Relaxed surfaces of Mo2N35W32 (Cmmm)

Miller indices refer to the conventional cell with roughly a = 4.1 Å, b = 94.5 Å, c = 4.1 Å. A slab's termination, or an adsorbate's site, needn't be the most stable one. Unless it was free, the lattice is the bulk crystal's, which may come from another functional.

A (010) slab (2 Mo, 35 N and 32 W atoms), relaxed in r2SCAN:
69
Lattice="4.0875 0 0 0 4.1036 0 0 0 60.0091" pbc="T T F"
N 2.044 0 7.418
N 0 2.052 7.418
W 0 0 7.529
W 2.044 0 9.387
W 0 2.052 9.383
N 2.044 2.052 9.525
N 2.044 0 11.546
N 0 2.052 11.547
W 0 0 11.559
W 2.044 0 13.562
W 0 2.052 13.561
N 2.044 2.052 13.6
W 0 0 15.641
N 2.044 0 15.642
N 0 2.052 15.641
W 2.044 0 17.682
W 0 2.052 17.682
N 2.044 2.052 17.691
W 0 0 19.74
N 2.044 0 19.74
N 0 2.052 19.74
W 2.044 0 21.792
W 0 2.052 21.792
N 2.044 2.052 21.79
W 0 0 23.839
N 2.044 0 23.841
N 0 2.052 23.841
W 2.044 0 25.901
W 0 2.052 25.901
N 2.044 2.052 25.888
W 0 0 27.935
N 2.044 0 27.944
N 0 2.052 27.944
Mo 2.044 0 30.005
Mo 0 2.052 30.005
N 2.044 2.052 30.005
W 0 0 32.074
N 2.044 0 32.065
N 0 2.052 32.065
W 2.044 0 34.109
W 0 2.052 34.108
N 2.044 2.052 34.121
W 0 0 36.171
N 2.044 0 36.168
N 0 2.052 36.168
W 2.044 0 38.218
W 0 2.052 38.217
N 2.044 2.052 38.219
W 0 0 40.269
N 2.044 0 40.269
N 0 2.052 40.269
W 2.044 0 42.327
W 0 2.052 42.327
N 2.044 2.052 42.318
W 0 0 44.369
N 2.044 0 44.368
N 0 2.052 44.368
W 2.044 0 46.447
W 0 2.052 46.449
N 2.044 2.052 46.409
W 0 0 48.45
N 2.044 0 48.463
N 0 2.052 48.462
N 2.044 2.052 50.484
W 2.044 0 50.623
W 0 2.052 50.626
W 0 0 52.48
N 2.044 0 52.591
N 0 2.052 52.591

A (010) slab with O added as an adsorbate (4 Mo, 70 N, 1 O and 64 W atoms), relaxed in r2SCAN with the first 126 atoms held:
139
Lattice="4.0875 4.1036 0 -4.0875 4.1036 0 0 0 60.0091" pbc="T T F"
N 0 2.052 6.168
N -2.044 4.104 6.168
N 2.044 4.104 6.168
N 0 6.155 6.168
W 0 0 6.279
W 0 4.104 6.279
W 0 2.052 8.133
W -2.044 4.104 8.137
W 2.044 4.104 8.137
W 0 6.155 8.133
N -2.044 2.052 8.275
N 2.044 2.052 8.275
W 0 0 10.309
N 0 2.052 10.297
N -2.044 4.104 10.296
W 0 4.104 10.309
N 2.044 4.104 10.296
N 0 6.155 10.297
W 0 2.052 12.311
W -2.044 4.104 12.312
W 2.044 4.104 12.312
W 0 6.155 12.311
N -2.044 2.052 12.35
N 2.044 2.052 12.35
W 0 0 14.391
N 0 2.052 14.391
N -2.044 4.104 14.392
W 0 4.104 14.391
N 2.044 4.104 14.392
N 0 6.155 14.391
N -2.044 2.052 16.441
W 0 2.052 16.432
N 2.044 2.052 16.441
W -2.044 4.104 16.432
W 2.044 4.104 16.432
W 0 6.155 16.432
W 0 0 18.49
N 0 2.052 18.49
N -2.044 4.104 18.49
W 0 4.104 18.49
N 2.044 4.104 18.49
N 0 6.155 18.49
N -2.044 2.052 20.54
W 0 2.052 20.542
N 2.044 2.052 20.54
W -2.044 4.104 20.542
W 2.044 4.104 20.542
W 0 6.155 20.542
W 0 0 22.589
N 0 2.052 22.591
N -2.044 4.104 22.591
W 0 4.104 22.589
N 2.044 4.104 22.591
N 0 6.155 22.591
N -2.044 2.052 24.638
N 2.044 2.052 24.638
W 0 2.052 24.651
W -2.044 4.104 24.651
W 2.044 4.104 24.651
W 0 6.155 24.651
W 0 0 26.685
N 0 2.052 26.694
N -2.044 4.104 26.694
W 0 4.104 26.685
N 2.044 4.104 26.694
N 0 6.155 26.694
N -2.044 2.052 28.755
Mo 0 2.052 28.755
N 2.044 2.052 28.755
Mo -2.044 4.104 28.755
Mo 2.044 4.104 28.755
Mo 0 6.155 28.755
W 0 0 30.824
N 0 2.052 30.815
N -2.044 4.104 30.815
W 0 4.104 30.824
N 2.044 4.104 30.815
N 0 6.155 30.815
N -2.044 2.052 32.871
W 0 2.052 32.858
N 2.044 2.052 32.871
W -2.044 4.104 32.859
W 2.044 4.104 32.859
W 0 6.155 32.858
W 0 0 34.921
N 0 2.052 34.918
N -2.044 4.104 34.918
W 0 4.104 34.921
N 2.044 4.104 34.918
N 0 6.155 34.918
N -2.044 2.052 36.969
W 0 2.052 36.967
N 2.044 2.052 36.969
W -2.044 4.104 36.968
W 2.044 4.104 36.968
W 0 6.155 36.967
W 0 0 39.019
N 0 2.052 39.019
N -2.044 4.104 39.019
W 0 4.104 39.019
N 2.044 4.104 39.019
N 0 6.155 39.019
N -2.044 2.052 41.068
W 0 2.052 41.077
N 2.044 2.052 41.068
W -2.044 4.104 41.077
W 2.044 4.104 41.077
W 0 6.155 41.077
W 0 0 43.119
N 0 2.052 43.118
N -2.044 4.104 43.118
W 0 4.104 43.119
N 2.044 4.104 43.118
N 0 6.155 43.118
N -2.044 2.052 45.159
W 0 2.052 45.199
N 2.044 2.052 45.159
W -2.044 4.104 45.197
W 2.044 4.104 45.197
W 0 6.155 45.199
W 0 0 47.2
N 0 2.052 47.212
N -2.044 4.104 47.213
W 0 4.104 47.2
N 2.044 4.104 47.213
N 0 6.155 47.212
W 0 2.125 49.344
W -1.976 4.102 49.341
W 1.976 4.102 49.341
W 0 6.078 49.344
N -2.044 6.153 49.264
N 2.044 6.153 49.264
N 0 2.007 51.29
N -2.088 4.102 51.289
W 0 4.103 51.254
N 2.088 4.102 51.289
N 0 6.196 51.29
W 0 8.205 51.804
O 0 8.206 53.494

A (010) slab (4 Mo, 70 N and 64 W atoms), relaxed in r2SCAN with the first 126 atoms held:
138
Lattice="4.0875 4.1036 0 -4.0875 4.1036 0 0 0 60.0091" pbc="T T F"
N 0 2.052 6.168
N -2.044 4.104 6.168
N 2.044 4.104 6.168
N 0 6.155 6.168
W 0 0 6.279
W 0 4.104 6.279
W 0 2.052 8.133
W -2.044 4.104 8.137
W 2.044 4.104 8.137
W 0 6.155 8.133
N -2.044 2.052 8.275
N 2.044 2.052 8.275
W 0 0 10.309
N 0 2.052 10.297
N -2.044 4.104 10.296
W 0 4.104 10.309
N 2.044 4.104 10.296
N 0 6.155 10.297
W 0 2.052 12.311
W -2.044 4.104 12.312
W 2.044 4.104 12.312
W 0 6.155 12.311
N -2.044 2.052 12.35
N 2.044 2.052 12.35
W 0 0 14.391
N 0 2.052 14.391
N -2.044 4.104 14.392
W 0 4.104 14.391
N 2.044 4.104 14.392
N 0 6.155 14.391
N -2.044 2.052 16.441
W 0 2.052 16.432
N 2.044 2.052 16.441
W -2.044 4.104 16.432
W 2.044 4.104 16.432
W 0 6.155 16.432
W 0 0 18.49
N 0 2.052 18.49
N -2.044 4.104 18.49
W 0 4.104 18.49
N 2.044 4.104 18.49
N 0 6.155 18.49
N -2.044 2.052 20.54
W 0 2.052 20.542
N 2.044 2.052 20.54
W -2.044 4.104 20.542
W 2.044 4.104 20.542
W 0 6.155 20.542
W 0 0 22.589
N 0 2.052 22.591
N -2.044 4.104 22.591
W 0 4.104 22.589
N 2.044 4.104 22.591
N 0 6.155 22.591
N -2.044 2.052 24.638
N 2.044 2.052 24.638
W 0 2.052 24.651
W -2.044 4.104 24.651
W 2.044 4.104 24.651
W 0 6.155 24.651
W 0 0 26.685
N 0 2.052 26.694
N -2.044 4.104 26.694
W 0 4.104 26.685
N 2.044 4.104 26.694
N 0 6.155 26.694
N -2.044 2.052 28.755
Mo 0 2.052 28.755
N 2.044 2.052 28.755
Mo -2.044 4.104 28.755
Mo 2.044 4.104 28.755
Mo 0 6.155 28.755
W 0 0 30.824
N 0 2.052 30.815
N -2.044 4.104 30.815
W 0 4.104 30.824
N 2.044 4.104 30.815
N 0 6.155 30.815
N -2.044 2.052 32.871
W 0 2.052 32.858
N 2.044 2.052 32.871
W -2.044 4.104 32.859
W 2.044 4.104 32.859
W 0 6.155 32.858
W 0 0 34.921
N 0 2.052 34.918
N -2.044 4.104 34.918
W 0 4.104 34.921
N 2.044 4.104 34.918
N 0 6.155 34.918
N -2.044 2.052 36.969
W 0 2.052 36.967
N 2.044 2.052 36.969
W -2.044 4.104 36.968
W 2.044 4.104 36.968
W 0 6.155 36.967
W 0 0 39.019
N 0 2.052 39.019
N -2.044 4.104 39.019
W 0 4.104 39.019
N 2.044 4.104 39.019
N 0 6.155 39.019
N -2.044 2.052 41.068
W 0 2.052 41.077
N 2.044 2.052 41.068
W -2.044 4.104 41.077
W 2.044 4.104 41.077
W 0 6.155 41.077
W 0 0 43.119
N 0 2.052 43.118
N -2.044 4.104 43.118
W 0 4.104 43.119
N 2.044 4.104 43.118
N 0 6.155 43.118
N -2.044 2.052 45.159
W 0 2.052 45.199
N 2.044 2.052 45.159
W -2.044 4.104 45.197
W 2.044 4.104 45.197
W 0 6.155 45.199
W 0 0 47.2
N 0 2.052 47.212
N -2.044 4.104 47.213
W 0 4.104 47.2
N 2.044 4.104 47.213
N 0 6.155 47.212
N -2.043 2.052 49.235
N 2.043 2.052 49.235
W 0 2.052 49.374
W -2.044 4.104 49.372
W 2.044 4.104 49.372
W 0 6.156 49.376
W 0 -0.001 51.231
W 0 4.1 51.231
N 0 2.052 51.341
N -2.044 4.104 51.341
N 2.044 4.104 51.341
N 0 6.156 51.34
